Relaxed structures from a DFT study of AlMe3 adsorbed on fluorinated monoclinic HfO2(001), with 7.6 bridging F per nm²

They can include metastable forms and reference structures, such as a clean host or a free molecule. Learned potentials proposed many of the starting structures, and made any amorphous part.

A slab (AlC3F16H9Hf32O56), relaxed in r2SCAN+rVV10 with the first 28 atoms held:
117
Lattice="10.179 0 0 0 10.3684 0 0 0 31" pbc="T T F"
F 4.031 1.17 5
F 9.121 1.17 5
F 4.032 6.354 5
F 9.121 6.354 5
O 4.256 3.743 5.235
O 9.346 3.743 5.235
O 4.256 8.927 5.235
O 9.346 8.927 5.235
F 1.398 0.967 5.609
F 6.487 0.967 5.609
F 1.398 6.151 5.609
F 6.488 6.151 5.609
Hf 3.034 4.912 6.149
Hf 8.123 4.912 6.149
Hf 3.034 10.096 6.149
Hf 8.123 10.096 6.149
Hf 0.001 2.387 6.374
Hf 5.09 2.387 6.374
Hf 0.001 7.572 6.374
Hf 5.09 7.572 6.374
O 1.676 3.53 6.748
O 6.765 3.53 6.748
O 1.676 8.714 6.748
O 6.765 8.714 6.748
O 3.606 1.24 7.465
O 8.695 1.24 7.466
O 3.606 6.424 7.466
O 8.695 6.424 7.465
O 4.038 3.888 7.767
O 9.127 3.887 7.766
O 4.042 9.074 7.768
O 9.123 9.075 7.776
O 0.847 1.602 8.27
O 5.945 1.597 8.265
O 0.853 6.784 8.263
O 5.94 6.785 8.262
Hf 2.461 2.771 8.66
Hf 7.553 2.773 8.666
Hf 2.462 7.96 8.662
Hf 7.543 7.965 8.67
Hf 4.722 0.221 9.119
Hf 9.794 0.227 9.12
Hf 4.703 5.411 9.108
Hf 9.796 5.409 9.107
O 1.267 4.214 9.444
O 6.357 4.217 9.442
O 1.276 9.416 9.432
O 6.371 9.408 9.468
O 8.226 6.51 10.05
O 3.144 1.324 10.056
O 8.221 1.324 10.082
O 3.136 6.507 10.052
O 3.608 3.845 10.337
O 8.705 3.834 10.334
O 3.624 9.027 10.335
O 8.708 9.037 10.36
O 0.382 6.121 10.947
O 5.49 6.14 10.937
O 0.386 0.937 10.97
O 5.486 0.948 10.968
Hf 2.037 4.936 11.28
Hf 7.15 4.954 11.264
Hf 2.053 10.12 11.278
Hf 7.162 10.143 11.332
Hf 4.267 2.39 11.722
Hf 4.305 7.584 11.723
Hf 9.386 7.593 11.735
Hf 9.366 2.385 11.757
O 0.808 3.551 12.129
O 5.885 3.582 12.11
O 0.866 8.693 12.068
O 5.937 8.735 12.119
O 2.687 1.277 12.638
O 2.726 6.456 12.624
O 7.799 6.478 12.629
O 7.772 1.308 12.717
O 3.144 3.924 12.919
O 8.238 3.949 12.887
O 3.178 9.117 12.909
O 8.287 9.147 12.975
O 5.035 1.671 13.643
O 0 6.809 13.63
O 5.069 6.835 13.648
O 10.12 1.669 13.694
Hf 6.712 2.806 13.939
Hf 1.653 2.777 14.023
Hf 1.697 7.921 13.974
Hf 6.76 7.96 14.002
Hf 3.717 5.442 14.248
Hf 8.808 5.456 14.238
Hf 3.7 0.263 14.258
Hf 8.847 0.277 14.448
F 0.296 9.324 14.612
F 5.344 9.405 14.733
F 0.258 4.209 14.777
F 5.349 4.213 14.759
O 2.478 1.431 15.183
O 2.503 6.601 15.177
O 7.6 6.617 15.171
O 7.418 1.464 15.274
F 7.775 3.988 15.31
F 2.718 3.992 15.386
F 2.704 9.172 15.37
F 7.723 9.162 15.408
H 0.493 0.733 16.323
C 9.709 0.414 16.742
H 9.768 9.705 16.905
Al 7.859 1.387 17.074
H 9.174 3.587 17.497
H 6.507 9.586 17.583
H 9.79 0.845 17.752
H 5.548 0.667 17.871
C 8.303 3.089 17.934
H 7.484 3.813 17.927
C 6.554 0.238 17.969
H 6.74 0.173 19.045
H 8.543 2.9 18.988

A slab (AlC3F16H9Hf32O56), relaxed in r2SCAN+rVV10 with the first 28 atoms held:
117
Lattice="10.179 0 0 0 10.3684 0 0 0 31" pbc="T T F"
F 4.031 1.17 5
F 9.121 1.17 5
F 4.032 6.354 5
F 9.121 6.354 5
O 4.256 3.743 5.235
O 9.346 3.743 5.235
O 4.256 8.927 5.235
O 9.346 8.927 5.235
F 1.398 0.967 5.609
F 6.487 0.967 5.609
F 1.398 6.151 5.609
F 6.488 6.151 5.609
Hf 3.034 4.912 6.149
Hf 8.123 4.912 6.149
Hf 3.034 10.096 6.149
Hf 8.123 10.096 6.149
Hf 0.001 2.387 6.374
Hf 5.09 2.387 6.374
Hf 0.001 7.572 6.374
Hf 5.09 7.572 6.374
O 1.676 3.53 6.748
O 6.765 3.53 6.748
O 1.676 8.714 6.748
O 6.765 8.714 6.748
O 3.606 1.24 7.465
O 8.695 1.24 7.466
O 3.606 6.424 7.466
O 8.695 6.424 7.465
O 4.042 3.889 7.768
O 9.124 3.891 7.776
O 4.038 9.073 7.767
O 9.127 9.072 7.765
O 0.853 1.599 8.263
O 5.94 1.601 8.262
O 0.846 6.787 8.271
O 5.945 6.781 8.266
Hf 2.462 2.776 8.662
Hf 7.543 2.781 8.669
Hf 2.461 7.955 8.66
Hf 7.554 7.957 8.666
Hf 4.703 0.227 9.108
Hf 9.797 0.225 9.107
Hf 4.722 5.405 9.119
Hf 9.794 5.41 9.12
O 1.277 4.232 9.432
O 1.268 9.399 9.444
O 6.358 9.401 9.441
O 6.371 4.224 9.468
O 3.136 1.323 10.051
O 8.226 1.325 10.05
O 3.144 6.508 10.057
O 8.221 6.508 10.082
O 3.624 3.842 10.335
O 3.609 9.029 10.337
O 8.706 9.018 10.333
O 8.709 3.852 10.36
O 0.382 0.937 10.948
O 5.489 0.955 10.938
O 0.385 6.12 10.971
O 5.486 6.131 10.969
Hf 2.053 4.936 11.278
Hf 7.163 4.959 11.332
Hf 2.037 10.12 11.28
Hf 7.15 10.139 11.264
Hf 4.305 2.4 11.724
Hf 9.386 2.409 11.736
Hf 4.267 7.574 11.722
Hf 9.367 7.569 11.757
O 0.867 3.509 12.069
O 5.938 3.549 12.117
O 0.809 8.735 12.129
O 5.887 8.764 12.11
O 2.726 1.272 12.625
O 7.799 1.294 12.629
O 2.687 6.461 12.639
O 7.772 6.493 12.717
O 3.179 3.933 12.909
O 3.145 9.108 12.919
O 8.238 9.134 12.886
O 8.287 3.964 12.974
O 10.178 1.626 13.632
O 5.067 1.652 13.649
O 5.032 6.857 13.643
O 10.119 6.855 13.696
Hf 6.712 7.988 13.939
Hf 1.697 2.737 13.975
Hf 6.761 2.773 14.002
Hf 1.654 7.96 14.023
Hf 3.718 0.257 14.249
Hf 8.809 0.269 14.239
Hf 3.701 5.446 14.258
Hf 8.846 5.461 14.447
F 0.3 4.143 14.615
F 5.35 4.224 14.732
F 0.264 9.396 14.776
F 5.356 9.401 14.758
O 2.501 1.413 15.176
O 7.595 1.424 15.17
O 2.476 6.611 15.183
O 7.405 6.635 15.271
F 7.789 9.16 15.311
F 2.709 3.984 15.371
F 7.733 3.968 15.406
F 2.724 9.171 15.386
H 0.481 5.931 16.317
C 9.701 5.609 16.742
H 9.772 4.534 16.917
Al 7.83 6.544 17.073
H 9.092 8.767 17.549
H 6.572 4.322 17.606
H 9.782 6.055 17.747
H 5.523 5.723 17.788
H 7.386 8.957 17.925
C 6.546 5.357 17.951
C 8.218 8.248 17.955
H 6.683 5.345 19.037
H 8.426 8.058 19.015

A slab (AlC3F16H9Hf32O56), relaxed in r2SCAN+rVV10 with the first 28 atoms held:
117
Lattice="10.179 0 0 0 10.3684 0 0 0 31" pbc="T T F"
F 4.031 1.17 5
F 9.121 1.17 5
F 4.032 6.354 5
F 9.121 6.354 5
O 4.256 3.743 5.235
O 9.346 3.743 5.235
O 4.256 8.927 5.235
O 9.346 8.927 5.235
F 1.398 0.967 5.609
F 6.487 0.967 5.609
F 1.398 6.151 5.609
F 6.488 6.151 5.609
Hf 3.034 4.912 6.149
Hf 8.123 4.912 6.149
Hf 3.034 10.096 6.149
Hf 8.123 10.096 6.149
Hf 0.001 2.387 6.374
Hf 5.09 2.387 6.374
Hf 0.001 7.572 6.374
Hf 5.09 7.572 6.374
O 1.676 3.53 6.748
O 6.765 3.53 6.748
O 1.676 8.714 6.748
O 6.765 8.714 6.748
O 3.606 1.24 7.465
O 8.695 1.24 7.466
O 3.606 6.424 7.466
O 8.695 6.424 7.465
O 4.035 3.891 7.776
O 9.132 3.89 7.768
O 4.038 9.072 7.766
O 9.127 9.073 7.767
O 0.85 1.601 8.263
O 5.942 1.6 8.263
O 0.855 6.782 8.267
O 5.936 6.787 8.271
Hf 2.454 2.781 8.669
Hf 7.551 2.776 8.662
Hf 2.464 7.957 8.666
Hf 7.551 7.955 8.66
Hf 4.707 0.225 9.107
Hf 9.793 0.227 9.108
Hf 4.705 5.41 9.12
Hf 9.812 5.405 9.119
O 6.366 4.232 9.432
O 1.269 9.402 9.441
O 6.358 9.399 9.444
O 1.282 4.225 9.468
O 3.137 1.326 10.05
O 8.226 1.323 10.052
O 3.132 6.508 10.082
O 8.234 6.508 10.056
O 8.714 3.842 10.335
O 3.617 9.019 10.333
O 8.699 9.029 10.337
O 3.62 3.853 10.36
O 5.472 0.937 10.948
O 0.4 0.954 10.939
O 0.396 6.13 10.97
O 5.475 6.12 10.971
Hf 7.143 4.936 11.277
Hf 2.074 4.959 11.333
Hf 2.061 10.139 11.264
Hf 7.127 10.121 11.28
Hf 4.297 2.409 11.736
Hf 9.396 2.4 11.724
Hf 9.358 7.575 11.722
Hf 4.278 7.57 11.756
O 0.851 3.547 12.116
O 5.957 3.509 12.07
O 5.899 8.735 12.128
O 0.799 8.762 12.11
O 2.711 1.295 12.629
O 7.816 1.272 12.625
O 7.777 6.462 12.638
O 2.684 6.493 12.717
O 8.269 3.933 12.908
O 3.149 9.135 12.886
O 8.236 9.109 12.919
O 3.199 3.963 12.975
O 5.088 1.626 13.633
O 10.12 6.86 13.644
O 10.158 1.653 13.65
O 5.029 6.857 13.695
Hf 1.624 7.986 13.941
Hf 6.787 2.736 13.976
Hf 1.674 2.773 14.004
Hf 6.744 7.96 14.021
Hf 3.721 0.268 14.239
Hf 8.809 0.257 14.249
Hf 8.79 5.447 14.256
Hf 3.758 5.462 14.447
F 5.39 4.142 14.617
F 0.263 4.226 14.725
F 0.274 9.405 14.756
F 5.359 9.398 14.776
O 2.505 1.421 15.17
O 7.59 1.411 15.176
O 7.562 6.609 15.182
O 2.306 6.625 15.27
F 2.711 9.151 15.313
F 2.646 3.968 15.409
F 7.803 3.983 15.37
F 7.82 9.168 15.386
H 5.571 5.962 16.299
C 4.619 5.629 16.732
H 4.712 4.559 16.925
Al 2.715 6.502 17.073
H 0.519 5.214 17.429
H 3.89 8.763 17.596
H 4.693 6.097 17.727
H 1.859 4.196 17.901
C 1.497 5.227 17.925
H 2.172 8.892 17.928
C 3.026 8.211 17.977
H 1.306 5.485 18.971
H 3.21 8.021 19.041

A slab (AlC3F16H9Hf32O56), relaxed in r2SCAN+rVV10 with the first 28 atoms held:
117
Lattice="10.179 0 0 0 10.3684 0 0 0 31" pbc="T T F"
F 4.031 1.17 5
F 9.121 1.17 5
F 4.032 6.354 5
F 9.121 6.354 5
O 4.256 3.743 5.235
O 9.346 3.743 5.235
O 4.256 8.927 5.235
O 9.346 8.927 5.235
F 1.398 0.967 5.609
F 6.487 0.967 5.609
F 1.398 6.151 5.609
F 6.488 6.151 5.609
Hf 3.034 4.912 6.149
Hf 8.123 4.912 6.149
Hf 3.034 10.096 6.149
Hf 8.123 10.096 6.149
Hf 0.001 2.387 6.374
Hf 5.09 2.387 6.374
Hf 0.001 7.572 6.374
Hf 5.09 7.572 6.374
O 1.676 3.53 6.748
O 6.765 3.53 6.748
O 1.676 8.714 6.748
O 6.765 8.714 6.748
O 3.606 1.24 7.465
O 8.695 1.24 7.466
O 3.606 6.424 7.466
O 8.695 6.424 7.465
O 4.042 3.889 7.768
O 9.124 3.891 7.776
O 4.038 9.073 7.767
O 9.127 9.071 7.765
O 0.853 1.599 8.263
O 5.94 1.601 8.262
O 0.846 6.787 8.271
O 5.945 6.781 8.266
Hf 2.462 2.776 8.662
Hf 7.543 2.781 8.669
Hf 2.461 7.955 8.66
Hf 7.554 7.957 8.666
Hf 4.703 0.227 9.108
Hf 9.797 0.225 9.107
Hf 4.722 5.405 9.119
Hf 9.794 5.41 9.12
O 1.277 4.232 9.432
O 1.268 9.398 9.444
O 6.358 9.401 9.441
O 6.371 4.224 9.468
O 8.226 1.325 10.05
O 3.136 1.322 10.051
O 3.144 6.508 10.056
O 8.221 6.508 10.082
O 3.624 3.842 10.335
O 3.609 9.028 10.337
O 8.706 9.018 10.333
O 8.709 3.852 10.36
O 0.382 0.936 10.948
O 5.489 0.955 10.938
O 0.385 6.12 10.971
O 5.486 6.131 10.969
Hf 2.053 4.936 11.278
Hf 7.163 4.958 11.332
Hf 2.037 10.12 11.28
Hf 7.15 10.138 11.264
Hf 4.305 2.399 11.723
Hf 9.386 2.408 11.735
Hf 4.267 7.574 11.722
Hf 9.367 7.569 11.756
O 0.867 3.508 12.069
O 5.938 3.549 12.117
O 0.809 8.735 12.128
O 5.887 8.764 12.11
O 2.726 1.272 12.624
O 7.799 1.294 12.629
O 2.687 6.461 12.639
O 7.772 6.493 12.716
O 3.179 3.932 12.909
O 3.145 9.108 12.919
O 8.238 9.134 12.886
O 8.287 3.963 12.973
O 10.177 1.626 13.633
O 5.067 1.652 13.649
O 5.032 6.857 13.643
O 10.119 6.855 13.695
Hf 6.712 7.987 13.939
Hf 1.697 2.736 13.975
Hf 6.761 2.772 14.002
Hf 1.654 7.96 14.022
Hf 3.718 0.256 14.249
Hf 8.809 0.269 14.239
Hf 3.701 5.446 14.258
Hf 8.847 5.46 14.447
F 0.3 4.143 14.614
F 5.351 4.224 14.732
F 0.265 9.396 14.776
F 5.357 9.401 14.758
O 2.501 1.413 15.176
O 7.594 1.423 15.169
O 2.476 6.611 15.183
O 7.404 6.633 15.271
F 7.79 9.158 15.311
F 2.71 3.983 15.37
F 7.734 3.967 15.406
F 2.725 9.171 15.386
H 0.482 5.932 16.316
C 9.702 5.609 16.741
H 9.774 4.533 16.915
Al 7.829 6.54 17.073
H 9.088 8.764 17.549
H 6.588 4.311 17.61
H 9.782 6.053 17.746
H 5.526 5.702 17.783
H 7.383 8.953 17.925
C 6.551 5.347 17.951
C 8.215 8.245 17.956
H 6.685 5.341 19.037
H 8.424 8.054 19.015

A slab (AlC3F16H9Hf32O56), relaxed in r2SCAN+rVV10 with the first 28 atoms held:
117
Lattice="10.179 0 0 0 10.3684 0 0 0 31" pbc="T T F"
F 4.031 1.17 5
F 9.121 1.17 5
F 4.032 6.354 5
F 9.121 6.354 5
O 4.256 3.743 5.235
O 9.346 3.743 5.235
O 4.256 8.927 5.235
O 9.346 8.927 5.235
F 1.398 0.967 5.609
F 6.487 0.967 5.609
F 1.398 6.151 5.609
F 6.488 6.151 5.609
Hf 3.034 4.912 6.149
Hf 8.123 4.912 6.149
Hf 3.034 10.096 6.149
Hf 8.123 10.096 6.149
Hf 0.001 2.387 6.374
Hf 5.09 2.387 6.374
Hf 0.001 7.572 6.374
Hf 5.09 7.572 6.374
O 1.676 3.53 6.748
O 6.765 3.53 6.748
O 1.676 8.714 6.748
O 6.765 8.714 6.748
O 3.606 1.24 7.465
O 8.695 1.24 7.466
O 3.606 6.424 7.466
O 8.695 6.424 7.465
O 4.035 3.891 7.776
O 9.132 3.889 7.768
O 4.038 9.071 7.766
O 9.127 9.073 7.766
O 0.851 1.601 8.262
O 5.942 1.599 8.263
O 0.855 6.781 8.266
O 5.936 6.786 8.271
Hf 2.454 2.781 8.669
Hf 7.551 2.776 8.662
Hf 2.464 7.957 8.666
Hf 7.551 7.955 8.66
Hf 4.707 0.225 9.107
Hf 9.792 0.227 9.108
Hf 4.705 5.41 9.12
Hf 9.812 5.405 9.119
O 6.366 4.233 9.432
O 1.268 9.401 9.442
O 6.357 9.399 9.444
O 1.282 4.224 9.468
O 3.137 1.325 10.05
O 8.226 1.323 10.052
O 3.132 6.508 10.082
O 8.234 6.508 10.056
O 8.713 3.842 10.335
O 3.616 9.018 10.333
O 8.698 9.029 10.337
O 3.619 3.852 10.36
O 5.472 0.936 10.948
O 0.4 0.955 10.938
O 0.396 6.131 10.969
O 5.475 6.12 10.971
Hf 7.143 4.936 11.278
Hf 2.073 4.959 11.332
Hf 2.06 10.139 11.264
Hf 7.127 10.12 11.28
Hf 4.297 2.409 11.735
Hf 9.395 2.4 11.723
Hf 9.357 7.574 11.722
Hf 4.277 7.569 11.757
O 0.848 3.55 12.118
O 5.956 3.508 12.068
O 5.898 8.735 12.128
O 0.797 8.764 12.11
O 2.71 1.294 12.629
O 7.815 1.272 12.625
O 7.777 6.461 12.639
O 2.683 6.493 12.717
O 8.268 3.933 12.909
O 3.148 9.134 12.886
O 8.235 9.108 12.919
O 3.198 3.963 12.974
O 5.088 1.626 13.632
O 10.157 1.652 13.649
O 10.123 6.857 13.643
O 5.03 6.855 13.695
Hf 1.623 7.988 13.94
Hf 6.786 2.737 13.975
Hf 1.671 2.774 14.002
Hf 6.743 7.96 14.023
Hf 3.719 0.27 14.238
Hf 8.807 0.257 14.249
Hf 8.79 5.446 14.258
Hf 3.757 5.461 14.447
F 5.389 4.143 14.613
F 0.259 4.223 14.732
F 0.265 9.4 14.758
F 5.353 9.396 14.776
O 2.506 1.427 15.17
O 7.59 1.414 15.177
O 7.566 6.612 15.183
O 2.32 6.638 15.272
F 2.696 9.163 15.311
F 2.641 3.971 15.407
F 7.798 3.985 15.37
F 7.812 9.172 15.386
H 5.574 5.927 16.317
C 4.614 5.605 16.741
H 4.682 4.529 16.912
Al 2.749 6.551 17.074
H 4.03 8.765 17.533
H 1.474 4.341 17.609
H 4.696 6.045 17.748
H 0.437 5.751 17.796
C 3.157 8.254 17.949
H 2.33 8.969 17.927
C 1.457 5.375 17.955
H 1.598 5.361 19.04
H 3.375 8.063 19.007
